Relaxed structures: P-3m1 MgAl2C2(0001) on P63/mmc WSe2(0001)

1 cell of MgAl2C2(0001) on 1 of WSe2(0001), with [1-210] along [11-20]; the film is strained by −2.0% and −2.0% in the plane and +0.9% along its normal. The learned potential PET-MAD placed the film on the substrate, for up to three pairs of terminations. DFT then relaxed up to 6 Å on each side of the interface, with the rest of the substrate held and the rest of the film rigid, and the same atoms of each slab alone.

The interface (8 Al, 8 C, 4 Mg, 8 Se and 4 W atoms), relaxed in r2SCAN+rVV10:
32
Lattice="3.2993 0 0 -1.6497 2.8573 0 0 0 60.48" pbc="T T F"
Se 1.656 0.946 6.617
W 0.004 1.898 8.281
Se 1.653 0.945 9.941
Se 0 1.905 13.257
W 1.65 0.952 14.923
Se 0 1.905 16.59
Se 1.65 0.952 19.799
W 0 1.905 21.465
Se 1.65 0.952 23.131
Se -0.029 1.842 26.319
W 1.62 0.889 27.986
Se -0.03 1.84 29.649
Al -0.053 1.815 32.395
C 1.597 2.767 32.877
Mg 1.596 0.859 34.414
C -0.054 1.81 35.988
Al 1.596 2.762 36.455
Al -0.054 1.81 38.211
C 1.596 2.762 38.688
Mg 1.596 0.858 40.244
C -0.055 1.81 41.802
Al 1.595 2.763 42.278
Al -0.054 1.81 44.026
C 1.596 2.762 44.502
Mg 1.596 0.858 46.059
C -0.055 1.81 47.617
Al 1.595 2.763 48.093
Al -0.055 1.81 49.846
C 1.595 2.763 50.316
Mg 1.592 0.86 51.879
C -0.057 1.81 53.454
Al 1.592 2.763 53.91

The strained slab of P-3m1 MgAl2C2(0001) alone (8 Al, 8 C and 4 Mg atoms), relaxed in r2SCAN+rVV10:
20
Lattice="3.2993 0 0 -1.6497 2.8573 0 0 0 34.56" pbc="T T F"
Al -0.058 1.797 6.527
C 1.592 2.749 6.977
Mg 1.592 0.844 8.546
C -0.057 1.796 10.112
Al 1.592 2.748 10.585
Al -0.059 1.797 12.34
C 1.591 2.749 12.816
Mg 1.591 0.844 14.373
C -0.059 1.796 15.93
Al 1.59 2.749 16.406
Al -0.059 1.797 18.155
C 1.591 2.749 18.631
Mg 1.591 0.844 20.188
C -0.059 1.796 21.745
Al 1.59 2.749 22.221
Al -0.06 1.796 23.974
C 1.59 2.749 24.445
Mg 1.588 0.846 26.007
C -0.062 1.797 27.582
Al 1.587 2.749 28.039
